Relaxed structures from a DFT study of W (Im-3m); in shear on (112) along [-1-11]

They can include metastable forms, forms that only their symmetry keeps from distorting, and reference structures, such as a clean host or a free molecule. Many lattices were held, and may come from another functional.

The crystal (W), relaxed in r2SCAN with its shear strain held at 1.4% and its other strains free:
{"group": "C2/m", "cell": {"a": 3.187, "b": 4.481, "c": 2.73, "beta": 125.44}, "sites": [["W", "2a", 0, 0, 0]]}

The crystal (W), relaxed in r2SCAN with its shear strain held at 3.5% and its other strains free:
{"group": "C2/m", "cell": {"a": 3.219, "b": 4.485, "c": 2.713, "beta": 125.78}, "sites": [["W", "2a", 0, 0, 0]]}

The crystal (W), relaxed in r2SCAN with its shear strain held at 7% and its other strains free:
{"group": "C2/m", "cell": {"a": 3.275, "b": 4.492, "c": 2.691, "beta": 126.5}, "sites": [["W", "2a", 0, 0, 0]]}

The crystal (W), relaxed in r2SCAN with its shear strain held at 10.5% and its other strains free:
{"group": "C2/m", "cell": {"a": 3.335, "b": 4.5, "c": 2.676, "beta": 127.4}, "sites": [["W", "2a", 0, 0, 0]]}

The crystal (W), relaxed in r2SCAN with its shear strain held at 14% and its other strains free:
{"group": "C2/m", "cell": {"a": 3.397, "b": 4.511, "c": 2.666, "beta": 128.44}, "sites": [["W", "2a", 0, 0, 0]]}

The crystal (W), relaxed in r2SCAN with its shear strain held at 21% and its other strains free:
{"group": "C2/m", "cell": {"a": 3.525, "b": 4.536, "c": 2.662, "beta": 130.78}, "sites": [["W", "2a", 0, 0, 0]]}

The crystal (W), relaxed in r2SCAN with its shear strain held at 19.25% and its other strains free:
{"group": "C2/m", "cell": {"a": 3.492, "b": 4.531, "c": 2.662, "beta": 130.21}, "sites": [["W", "2a", 0, 0, 0]]}

The crystal (W), relaxed in r2SCAN with its shear strain held at 17.5% and its other strains free:
{"group": "C2/m", "cell": {"a": 3.46, "b": 4.524, "c": 2.662, "beta": 129.59}, "sites": [["W", "2a", 0, 0, 0]]}

The crystal (W), relaxed in PBEsol with its shear strain held at 1.4% and its other strains free:
{"group": "C2/m", "cell": {"a": 3.174, "b": 4.462, "c": 2.718, "beta": 125.44}, "sites": [["W", "2a", 0, 0, 0]]}

The crystal (W), relaxed in PBEsol with its shear strain held at 3.5% and its other strains free:
{"group": "C2/m", "cell": {"a": 3.205, "b": 4.466, "c": 2.702, "beta": 125.77}, "sites": [["W", "2a", 0, 0, 0]]}

The crystal (W), relaxed in PBEsol with its shear strain held at 7% and its other strains free:
{"group": "C2/m", "cell": {"a": 3.262, "b": 4.471, "c": 2.68, "beta": 126.51}, "sites": [["W", "2a", 0, 0, 0]]}

The crystal (W), relaxed in PBEsol with its shear strain held at 10.5% and its other strains free:
{"group": "C2/m", "cell": {"a": 3.322, "b": 4.477, "c": 2.666, "beta": 127.4}, "sites": [["W", "2a", 0, 0, 0]]}

The crystal (W), relaxed in PBEsol with its shear strain held at 14% and its other strains free:
{"group": "C2/m", "cell": {"a": 3.385, "b": 4.485, "c": 2.657, "beta": 128.43}, "sites": [["W", "2a", 0, 0, 0]]}

The crystal (W), relaxed in PBEsol with its shear strain held at 21% and its other strains free:
{"group": "C2/m", "cell": {"a": 3.515, "b": 4.501, "c": 2.653, "beta": 130.74}, "sites": [["W", "2a", 0, 0, 0]]}

The crystal (W), relaxed in PBEsol with its shear strain held at 19.25% and its other strains free:
{"group": "C2/m", "cell": {"a": 3.482, "b": 4.497, "c": 2.653, "beta": 130.14}, "sites": [["W", "2a", 0, 0, 0]]}

The crystal (W), relaxed in PBEsol with its shear strain held at 17.5% and its other strains free:
{"group": "C2/m", "cell": {"a": 3.449, "b": 4.493, "c": 2.653, "beta": 129.55}, "sites": [["W", "2a", 0, 0, 0]]}

The crystal (W), relaxed in RPBE with its shear strain held at 1.4% and its other strains free:
{"group": "C2/m", "cell": {"a": 3.216, "b": 4.522, "c": 2.755, "beta": 125.44}, "sites": [["W", "2a", 0, 0, 0]]}

The crystal (W), relaxed in RPBE with its shear strain held at 3.5% and its other strains free:
{"group": "C2/m", "cell": {"a": 3.249, "b": 4.525, "c": 2.738, "beta": 125.79}, "sites": [["W", "2a", 0, 0, 0]]}

The crystal (W), relaxed in RPBE with its shear strain held at 7% and its other strains free:
{"group": "C2/m", "cell": {"a": 3.306, "b": 4.53, "c": 2.717, "beta": 126.52}, "sites": [["W", "2a", 0, 0, 0]]}

The crystal (W), relaxed in RPBE with its shear strain held at 10.5% and its other strains free:
{"group": "C2/m", "cell": {"a": 3.367, "b": 4.536, "c": 2.702, "beta": 127.42}, "sites": [["W", "2a", 0, 0, 0]]}

The crystal (W), relaxed in RPBE with its shear strain held at 14% and its other strains free:
{"group": "C2/m", "cell": {"a": 3.431, "b": 4.543, "c": 2.693, "beta": 128.44}, "sites": [["W", "2a", 0, 0, 0]]}

The crystal (W), relaxed in RPBE with its shear strain held at 21% and its other strains free:
{"group": "C2/m", "cell": {"a": 3.563, "b": 4.559, "c": 2.691, "beta": 130.75}, "sites": [["W", "2a", 0, 0, 0]]}

The crystal (W), relaxed in RPBE with its shear strain held at 19.25% and its other strains free:
{"group": "C2/m", "cell": {"a": 3.53, "b": 4.556, "c": 2.69, "beta": 130.18}, "sites": [["W", "2a", 0, 0, 0]]}

The crystal (W), relaxed in RPBE with its shear strain held at 17.5% and its other strains free:
{"group": "C2/m", "cell": {"a": 3.496, "b": 4.551, "c": 2.69, "beta": 129.57}, "sites": [["W", "2a", 0, 0, 0]]}
